Relaxed surfaces of IrZr3 (I-42m)

Miller indices refer to the conventional cell with roughly a = 10.8 Å, c = 5.7 Å. A slab's termination, or an adsorbate's site, needn't be the most stable one. Unless it was free, the lattice is the bulk crystal's, which may come from another functional.

A (110) slab (8 Ir and 24 Zr atoms, net moment 2.3 μB), relaxed in r2SCAN:
32
Lattice="5.7387 0 0 2.8694 7.6129 0 0 0 28.8642" pbc="T T F"
Zr 4.592 0 7.596
Zr 2.985 2.828 8.003
Zr 5.854 4.785 8.003
Ir 5.744 2.218 8.493
Ir 2.875 5.395 8.493
Zr 1.703 0 8.913
Zr 4.165 1.461 10.599
Zr 1.382 3.099 10.604
Zr 4.251 4.514 10.604
Zr 7.034 6.152 10.599
Zr 1.372 0 12.006
Ir 5.664 2.217 12.86
Ir 2.795 5.396 12.86
Zr 2.777 2.686 13.328
Zr 5.646 4.927 13.328
Zr 4.288 0 13.761
Zr 1.418 0 15.103
Zr 5.646 2.686 15.536
Zr 2.777 4.927 15.536
Ir 2.795 2.217 16.004
Ir 5.664 5.396 16.004
Zr 4.241 0 16.858
Zr 1.296 1.461 18.265
Zr 4.251 3.099 18.26
Zr 7.121 4.514 18.26
Zr 4.165 6.152 18.265
Zr 4.573 0 19.951
Ir 2.875 2.218 20.372
Ir 5.744 5.395 20.372
Zr 5.854 2.828 20.862
Zr 2.985 4.785 20.862
Zr 1.723 0 21.268

A (110) slab with Zr4 beyond the crystal's formula (8 Ir and 28 Zr atoms, net moment 1.9 μB), relaxed in r2SCAN:
36
Lattice="5.7387 0 0 2.8694 7.6129 0 0 0 30.2258" pbc="T T F"
Zr 1.454 3.184 7.634
Zr 4.324 4.428 7.634
Zr 4.213 1.508 7.651
Zr 7.082 6.105 7.651
Zr 1.552 0 8.856
Ir 5.755 2.19 9.672
Ir 2.886 5.423 9.672
Zr 2.896 2.702 10.226
Zr 5.765 4.911 10.226
Zr 4.31 0 10.589
Zr 1.442 0 11.944
Zr 5.73 2.691 12.427
Zr 2.861 4.922 12.427
Ir 2.851 2.216 12.89
Ir 5.72 5.397 12.89
Zr 4.366 0 13.633
Zr 1.343 1.454 15.113
Zr 4.26 3.126 15.113
Zr 7.129 4.487 15.113
Zr 4.212 6.159 15.113
Zr 4.366 0 16.593
Ir 2.851 2.216 17.335
Ir 5.72 5.397 17.335
Zr 5.73 2.691 17.799
Zr 2.861 4.922 17.799
Zr 1.442 0 18.282
Zr 4.31 0 19.636
Zr 2.896 2.702 20
Zr 5.765 4.911 20
Ir 5.755 2.19 20.554
Ir 2.886 5.423 20.554
Zr 1.552 0 21.37
Zr 4.213 1.508 22.575
Zr 1.454 3.184 22.591
Zr 4.324 4.428 22.591
Zr 7.082 6.105 22.575

A (110) slab with Zr10 beyond the crystal's formula (16 Ir and 58 Zr atoms, net moment 9 μB), relaxed in r2SCAN:
74
Lattice="5.7387 0 0 0 15.2258 0 0 0 33.15" pbc="T T F"
Zr 4.307 0 7.609
Zr 1.388 1.398 9.128
Zr 4.316 3.046 9.093
Zr 1.445 4.389 9.059
Zr 4.179 6.084 9.082
Zr 4.179 9.142 9.082
Zr 1.445 10.836 9.059
Zr 4.316 12.179 9.093
Zr 1.388 13.828 9.128
Zr 4.409 0 10.339
Zr 1.56 7.613 10.263
Ir 0.016 5.417 11.078
Ir 0.016 9.809 11.078
Ir 2.879 2.227 11.234
Ir 2.879 12.999 11.234
Zr 0.051 2.724 11.704
Zr 2.889 4.92 11.657
Zr 2.889 10.306 11.657
Zr 0.051 12.501 11.704
Zr 4.308 7.613 12.01
Zr 1.484 0 12.109
Zr 1.437 7.613 13.362
Zr 4.333 0 13.462
Zr 2.874 2.711 13.9
Zr 5.727 4.943 13.884
Zr 5.727 10.283 13.884
Zr 2.874 12.515 13.9
Ir 2.845 5.418 14.335
Ir 2.845 9.808 14.335
Ir 5.734 2.24 14.361
Ir 5.734 12.986 14.361
Zr 1.511 0 15.12
Zr 4.361 7.613 15.075
Zr 4.233 1.465 16.575
Zr 1.395 3.151 16.575
Zr 4.261 4.515 16.575
Zr 1.335 6.169 16.575
Zr 1.335 9.057 16.575
Zr 4.261 10.71 16.575
Zr 1.395 12.075 16.575
Zr 4.233 13.76 16.575
Zr 1.511 0 18.03
Zr 4.361 7.613 18.075
Ir 5.734 2.24 18.789
Ir 2.845 5.418 18.815
Ir 2.845 9.808 18.815
Ir 5.734 12.986 18.789
Zr 2.874 2.711 19.25
Zr 2.874 12.515 19.25
Zr 5.727 4.943 19.266
Zr 5.727 10.283 19.266
Zr 4.333 0 19.688
Zr 1.437 7.613 19.788
Zr 1.484 0 21.041
Zr 4.308 7.613 21.14
Zr 0.051 2.724 21.446
Zr 0.051 12.501 21.446
Zr 2.889 4.92 21.493
Zr 2.889 10.306 21.493
Ir 2.879 2.227 21.916
Ir 2.879 12.999 21.916
Ir 0.016 5.417 22.072
Ir 0.016 9.809 22.072
Zr 4.409 0 22.811
Zr 1.56 7.613 22.887
Zr 1.388 1.398 24.022
Zr 1.388 13.828 24.022
Zr 4.316 3.046 24.057
Zr 1.445 4.389 24.091
Zr 4.179 6.084 24.067
Zr 4.179 9.142 24.067
Zr 1.445 10.836 24.091
Zr 4.316 12.179 24.057
Zr 4.307 0 25.54

A (110) slab (16 Ir and 48 Zr atoms, net moment 1.6 μB), relaxed in r2SCAN:
64
Lattice="5.7387 0 0 0 15.2258 0 0 0 30.2258" pbc="T T F"
Zr 1.434 3.169 7.668
Zr 4.303 4.444 7.668
Zr 4.159 1.42 7.753
Zr 1.289 6.193 7.753
Zr 1.516 0.089 8.896
Zr 4.385 7.523 8.896
Ir 0.01 2.147 9.694
Ir 2.879 5.466 9.694
Ir 2.906 9.791 9.856
Ir 0.037 13.048 9.856
Zr 5.653 10.339 10.139
Zr 2.784 12.499 10.139
Zr 2.922 2.683 10.264
Zr 0.052 4.93 10.264
Zr 1.458 7.722 10.63
Zr 4.327 15.117 10.63
Zr 4.348 7.627 11.956
Zr 1.479 15.212 11.956
Zr 5.725 2.683 12.434
Zr 2.856 4.93 12.434
Zr 2.893 10.328 12.409
Zr 0.023 12.511 12.409
Ir 0.007 9.845 12.84
Ir 2.876 12.994 12.84
Ir 2.854 2.213 12.915
Ir 5.723 5.4 12.915
Zr 1.49 7.618 13.655
Zr 4.359 15.221 13.655
Zr 1.323 1.442 15.113
Zr 4.266 3.135 15.113
Zr 1.397 4.478 15.113
Zr 4.193 6.17 15.113
Zr 4.292 9.083 15.113
Zr 1.443 10.748 15.113
Zr 4.313 12.091 15.113
Zr 1.423 13.756 15.113
Zr 1.49 7.618 16.571
Zr 4.359 15.221 16.571
Ir 2.854 2.213 17.311
Ir 5.723 5.4 17.311
Ir 0.007 9.845 17.386
Ir 2.876 12.994 17.386
Zr 5.725 2.683 17.792
Zr 2.856 4.93 17.792
Zr 2.893 10.328 17.816
Zr 0.023 12.511 17.816
Zr 4.348 7.627 18.27
Zr 1.479 15.212 18.27
Zr 1.458 7.722 19.596
Zr 4.327 15.117 19.596
Zr 2.922 2.683 19.962
Zr 0.052 4.93 19.962
Zr 5.653 10.339 20.087
Zr 2.784 12.499 20.087
Ir 2.906 9.791 20.37
Ir 0.037 13.048 20.37
Ir 0.01 2.147 20.532
Ir 2.879 5.466 20.532
Zr 1.516 0.089 21.33
Zr 4.385 7.523 21.33
Zr 4.159 1.42 22.473
Zr 1.289 6.193 22.473
Zr 1.434 3.169 22.558
Zr 4.303 4.444 22.558

A (110) slab with Zr14 beyond the crystal's formula (14 Ir and 56 Zr atoms, net moment 5.6 μB), relaxed in r2SCAN:
70
Lattice="5.7387 0 0 0 15.2258 0 0 0 30.2258" pbc="T T F"
Zr 4.335 4.61 7.362
Zr 1.426 3.231 7.529
Zr 1.436 6.099 7.63
Zr 1.428 9.134 7.63
Zr 4.363 10.922 7.642
Zr 1.49 12.107 7.657
Zr 4.325 13.984 7.826
Zr 4.469 7.586 8.785
Zr 1.589 15.138 8.904
Zr 5.031 2.105 8.976
Ir 2.964 5.242 9.574
Ir 2.961 9.79 9.632
Ir 0.078 13.015 9.723
Zr 5.677 4.927 10.166
Zr 0.087 10.277 10.192
Zr 2.323 2.605 10.316
Zr 2.969 12.514 10.253
Zr 1.518 7.537 10.508
Zr 4.219 0.052 10.754
Zr 4.34 7.549 11.916
Zr 1.365 15.156 12.018
Zr 5.522 2.713 12.385
Zr 2.774 4.872 12.388
Zr 2.884 10.236 12.412
Zr 5.718 12.461 12.44
Ir 2.71 2.188 12.925
Ir 5.683 5.37 12.886
Ir 5.73 9.762 12.872
Ir 2.845 12.931 12.916
Zr 1.497 7.556 13.606
Zr 4.322 15.183 13.664
Zr 1.243 1.415 15.113
Zr 4.186 3.068 15.113
Zr 1.326 4.416 15.113
Zr 4.177 6.088 15.113
Zr 4.23 8.985 15.113
Zr 1.386 10.647 15.113
Zr 4.237 12.012 15.113
Zr 1.315 13.696 15.113
Zr 1.497 7.556 16.62
Zr 4.322 15.183 16.562
Ir 2.71 2.188 17.301
Ir 5.683 5.37 17.34
Ir 2.845 12.931 17.309
Ir 5.73 9.762 17.353
Zr 5.522 2.713 17.841
Zr 2.774 4.872 17.838
Zr 2.884 10.236 17.814
Zr 5.718 12.461 17.786
Zr 1.365 15.156 18.208
Zr 4.34 7.549 18.31
Zr 4.219 0.052 19.472
Zr 1.518 7.537 19.718
Zr 2.323 2.605 19.91
Zr 0.087 10.277 20.034
Zr 2.969 12.514 19.973
Zr 5.677 4.927 20.06
Ir 0.078 13.015 20.503
Ir 2.961 9.79 20.594
Ir 2.964 5.242 20.652
Zr 5.031 2.105 21.249
Zr 1.589 15.138 21.322
Zr 4.469 7.586 21.441
Zr 4.325 13.984 22.4
Zr 1.436 6.099 22.596
Zr 1.428 9.134 22.596
Zr 4.363 10.922 22.584
Zr 1.49 12.107 22.569
Zr 1.426 3.231 22.697
Zr 4.335 4.61 22.864

A (110) slab with Zr2 beyond the crystal's formula (8 Ir and 26 Zr atoms), relaxed in r2SCAN:
34
Lattice="5.7387 0 0 2.8694 7.6129 0 0 0 31.5874" pbc="T T F"
Zr 4.07 0 8.005
Zr 1.324 0 9.011
Zr 5.885 2.836 9.303
Zr 3.016 4.776 9.303
Ir 2.87 2.163 9.734
Ir 5.74 5.45 9.734
Zr 4.433 0 10.64
Zr 4.287 3.112 11.914
Zr 7.156 4.501 11.914
Zr 1.359 1.477 11.982
Zr 4.228 6.136 11.982
Zr 4.395 0 13.48
Ir 2.868 2.24 14.208
Ir 5.737 5.373 14.208
Zr 5.731 2.697 14.683
Zr 2.861 4.916 14.683
Zr 1.502 0 15.104
Zr 4.372 0 16.484
Zr 2.861 2.697 16.905
Zr 5.731 4.916 16.905
Ir 5.737 2.24 17.379
Ir 2.868 5.373 17.379
Zr 1.525 0 18.107
Zr 4.228 1.477 19.605
Zr 7.097 6.136 19.605
Zr 1.417 3.112 19.673
Zr 4.287 4.501 19.673
Zr 1.563 0 20.948
Ir 5.74 2.163 21.853
Ir 2.87 5.45 21.853
Zr 3.016 2.836 22.284
Zr 5.885 4.776 22.284
Zr 4.193 0 22.577
Zr 1.201 0 23.582
